Relaxed structures: Pm-3m CsHgF3(110) on I-42d CuInSe2(110)

3 cells of CsHgF3(110) on 2 of CuInSe2(110), with [1-11] along [1-10]; the film is strained by +3.7% and +3.3% in the plane and −3.6% along its normal. The learned potential PET-MAD placed the film on the substrate, for up to three pairs of terminations. DFT then relaxed up to 6 Å on each side of the interface, with the rest of the substrate held and the rest of the film rigid, and the same atoms of each slab alone.

The interface (21 Cs, 22 Cu, 63 F, 21 Hg, 22 In and 44 Se atoms), relaxed in r2SCAN+rVV10:
193
Lattice="4.7131 6.689 0 -9.4933 6.689 0 0 0 57.6" pbc="T T F"
Se -6.941 7.616 7.105
Se 0.162 7.616 7.105
Se -2.388 4.078 7.272
Se -4.778 10.767 7.272
In -9.012 6.515 7.976
In -1.908 6.515 7.976
Cu -6.826 9.763 7.993
Cu 0.277 9.763 7.993
Cu -6.184 6.815 9.214
Cu 0.919 6.815 9.214
Se -5.91 4.343 9.317
Se 1.193 4.343 9.317
In -1.187 3.265 9.419
In -3.577 9.954 9.419
Se -3.761 7.378 9.549
Se 3.342 7.378 9.549
Se -7.209 7.451 11.318
Se -0.106 7.451 11.318
In -4.744 3.377 11.441
In 2.359 3.377 11.441
Cu -2.399 6.683 11.425
Cu 4.705 6.683 11.425
Se -2.302 4.273 11.575
Se -4.692 10.962 11.575
Se -1.115 0.937 13.366
Se -3.506 7.626 13.366
Cu -1.195 3.345 13.489
In -5.942 6.689 13.489
In 1.161 6.689 13.489
Cu -3.585 10.034 13.489
Se 1.099 4.08 13.613
Se -1.291 10.769 13.613
Se -2.453 4.08 15.411
Se -4.843 10.769 15.411
In 0 0 15.535
Cu -4.747 3.344 15.535
Cu 2.357 3.344 15.535
In -2.39 6.689 15.535
Se -7.057 7.626 15.659
Se 0.046 7.626 15.659
Se -5.862 4.282 17.457
Se 1.241 4.282 17.457
In -1.195 3.345 17.581
Cu -5.942 6.689 17.581
Cu 1.161 6.689 17.581
In -3.585 10.034 17.581
Se -3.648 7.424 17.704
Se 3.455 7.424 17.704
Se -7.199 7.424 19.503
Se -0.096 7.424 19.503
Cu 0 0 19.626
In -4.747 3.344 19.626
In 2.357 3.344 19.626
Cu -2.39 6.689 19.626
Se -2.31 4.282 19.75
Se -4.701 10.971 19.75
Se -1.115 0.937 21.548
Se -3.506 7.626 21.548
Cu -1.195 3.345 21.672
In -5.942 6.689 21.672
In 1.161 6.689 21.672
Cu -3.585 10.034 21.672
Se 1.099 4.08 21.796
Se -1.291 10.769 21.796
Se -4.936 10.803 23.482
In -0.025 0.033 23.748
Cu 2.299 3.309 23.746
Cu -4.686 3.37 23.691
Se -2.377 4.008 23.666
In -2.37 6.603 23.68
Se 0.041 7.644 23.843
Se -7.065 7.607 23.889
Se -5.942 4.363 25.507
In -3.588 9.927 25.501
Se 1.319 4.281 25.685
Cu 1.131 6.667 25.774
Se -3.747 7.338 25.786
In -1.107 3.41 25.948
Se 3.454 7.457 25.925
Cu -6.149 6.782 26.016
Cu -2.128 6.36 27.176
Cu -9.134 6.44 27.341
In -0.169 9.703 27.413
Se -4.462 10.795 27.703
Se -0.042 7.188 27.809
Se -7.25 7.762 27.931
Se -2.602 4.183 28.006
In 2.467 3.874 28.102
F 0.558 4.278 28.848
F 2.943 5.973 28.773
F -1.421 10.201 29.03
Hg -6.123 7.865 30.207
F -6.729 10.335 30.228
Hg 1.387 6.116 30.298
Cs -0.64 2.307 30.596
Hg -4.495 3.696 30.67
Cs -2.293 7.112 30.718
F -5.052 5.771 30.821
F 0.984 8.379 30.852
Cs -3.74 11.487 30.853
F -4.749 8.55 31.832
F -2.647 4.279 31.917
F 0.155 5.516 31.999
F 3.239 6.415 32.007
F -7.78 7.486 32.03
F -1.572 9.742 32.135
Cs 2.483 3.63 33.487
Hg 0.099 0.285 33.594
F -0.595 2.538 33.631
Hg -3.126 9.173 33.638
Hg -1.404 4.766 33.653
Cs -5.481 5.896 33.742
F -2.332 6.98 33.673
F -3.941 11.374 33.734
Cs 0.934 8.083 33.755
F -3.054 4.187 35.171
F 0.099 5.302 35.171
F 3.252 6.417 35.171
F -7.801 7.532 35.171
F -4.647 8.646 35.171
F -1.494 9.761 35.171
Cs -0.681 2.515 36.73
Hg -4.631 3.63 36.73
F 2.473 3.63 36.73
F -5.427 5.859 36.73
Hg 1.676 5.859 36.73
Cs -2.274 6.974 36.73
Hg -6.224 8.089 36.73
F 0.879 8.089 36.73
Cs -3.867 11.433 36.73
F -3.054 4.187 38.288
F 0.099 5.302 38.288
F 3.252 6.417 38.288
F -7.801 7.532 38.288
F -4.647 8.646 38.288
F -1.494 9.761 38.288
Hg 0.116 0.285 39.846
F -0.681 2.515 39.846
Cs 2.473 3.63 39.846
Hg -1.477 4.744 39.846
Cs -5.427 5.859 39.846
F -2.274 6.974 39.846
Cs 0.879 8.089 39.846
Hg -3.071 9.204 39.846
F -3.867 11.433 39.846
F -3.054 4.187 41.405
F 0.099 5.302 41.405
F 3.252 6.417 41.405
F -7.801 7.532 41.405
F -4.647 8.646 41.405
F -1.494 9.761 41.405
Cs -0.681 2.515 42.963
Hg -4.631 3.63 42.963
F 2.473 3.63 42.963
F -5.427 5.859 42.963
Hg 1.676 5.859 42.963
Cs -2.274 6.974 42.963
Hg -6.224 8.089 42.963
F 0.879 8.089 42.963
Cs -3.867 11.433 42.963
F -3.054 4.187 44.521
F 0.099 5.302 44.521
F 3.252 6.417 44.521
F -7.801 7.532 44.521
F -4.647 8.646 44.521
F -1.494 9.761 44.521
Hg 0.206 0.322 46.066
F -0.505 2.578 46.084
Cs 2.541 3.659 46.083
Hg -1.387 4.782 46.066
Cs -5.359 5.888 46.083
F -2.098 7.037 46.084
Cs 0.947 8.118 46.083
Hg -2.981 9.241 46.066
F -3.691 11.497 46.084
F -2.928 4.223 47.487
F 3.378 6.453 47.487
F -4.521 8.683 47.487
F 0.141 5.31 47.943
F -7.759 7.54 47.943
F -1.452 9.77 47.943
F 2.238 3.546 49.106
F -5.662 5.776 49.106
F 0.645 8.005 49.106
Cs -0.785 2.482 49.191
Hg -4.572 3.652 49.226
Hg 1.734 5.881 49.226
Cs -2.378 6.942 49.191
Hg -6.166 8.111 49.226
Cs -3.971 11.401 49.191
F -2.986 4.22 50.417
F 3.32 6.45 50.417
F -4.58 8.679 50.417

The strained slab of Pm-3m CsHgF3(110) alone (21 Cs, 63 F and 21 Hg atoms), relaxed in r2SCAN+rVV10:
105
Lattice="4.7131 6.689 0 -9.4933 6.689 0 0 0 34.56" pbc="T T F"
F -3 4.188 6.751
F 3.306 6.418 6.751
F -4.593 8.648 6.751
Cs -0.815 2.451 7.945
Hg -4.585 3.626 7.942
Hg 1.722 5.856 7.942
Cs -2.408 6.91 7.945
Hg -6.178 8.086 7.942
Cs -4.002 11.37 7.945
F 2.263 3.538 8.07
F -5.636 5.767 8.07
F 0.67 7.997 8.07
F 0.094 5.276 9.19
F -7.806 7.506 9.19
F -1.5 9.736 9.19
F -2.962 4.195 9.667
F 3.344 6.425 9.667
F -4.555 8.654 9.667
Hg 0.203 0.297 11.056
F -0.513 2.554 11.054
Cs 2.542 3.636 11.053
Hg -1.39 4.756 11.056
Cs -5.357 5.865 11.053
F -2.107 7.014 11.054
Cs 0.949 8.095 11.053
Hg -2.983 9.215 11.056
F -3.7 11.473 11.054
F -3.058 4.165 12.605
F 0.095 5.28 12.605
F 3.248 6.395 12.605
F -7.805 7.51 12.605
F -4.652 8.625 12.605
F -1.499 9.739 12.605
Cs -0.685 2.493 14.164
Hg -4.635 3.608 14.164
F 2.468 3.608 14.164
F -5.432 5.838 14.164
Hg 1.671 5.837 14.164
Cs -2.279 6.952 14.164
Hg -6.228 8.067 14.164
F 0.875 8.067 14.164
Cs -3.872 11.412 14.164
F -3.058 4.165 15.722
F 0.095 5.28 15.722
F 3.248 6.395 15.722
F -7.805 7.51 15.722
F -4.652 8.625 15.722
F -1.499 9.739 15.722
Hg 0.112 0.263 17.28
F -0.685 2.493 17.28
Cs 2.468 3.608 17.28
Hg -1.482 4.723 17.28
Cs -5.432 5.838 17.28
F -2.279 6.952 17.28
Cs 0.875 8.067 17.28
Hg -3.075 9.182 17.28
F -3.872 11.412 17.28
F -3.058 4.165 18.838
F 0.095 5.28 18.838
F 3.248 6.395 18.838
F -7.805 7.51 18.838
F -4.652 8.625 18.838
F -1.499 9.739 18.838
Cs -0.685 2.493 20.397
Hg -4.635 3.608 20.397
F 2.468 3.608 20.397
F -5.432 5.838 20.397
Hg 1.671 5.837 20.397
Cs -2.279 6.952 20.397
Hg -6.228 8.067 20.397
F 0.875 8.067 20.397
Cs -3.872 11.412 20.397
F -3.058 4.165 21.955
F 0.095 5.28 21.955
F 3.248 6.395 21.955
F -7.805 7.51 21.955
F -4.652 8.625 21.955
F -1.499 9.739 21.955
Hg 0.202 0.301 23.5
F -0.509 2.556 23.518
Cs 2.536 3.637 23.517
Hg -1.392 4.76 23.5
Cs -5.364 5.867 23.517
F -2.103 7.016 23.518
Cs 0.943 8.096 23.517
Hg -2.985 9.219 23.5
F -3.696 11.475 23.518
F -2.933 4.202 24.922
F 3.374 6.431 24.922
F -4.526 8.661 24.922
F 0.137 5.288 25.377
F -7.763 7.518 25.377
F -1.457 9.748 25.377
F 2.234 3.524 26.54
F -5.666 5.754 26.54
F 0.641 7.983 26.54
Cs -0.789 2.461 26.625
Cs -2.383 6.92 26.625
Cs -3.976 11.379 26.625
Hg -4.577 3.63 26.66
Hg 1.73 5.86 26.66
Hg -6.17 8.089 26.66
F -2.991 4.198 27.85
F 3.316 6.428 27.85
F -4.584 8.658 27.85
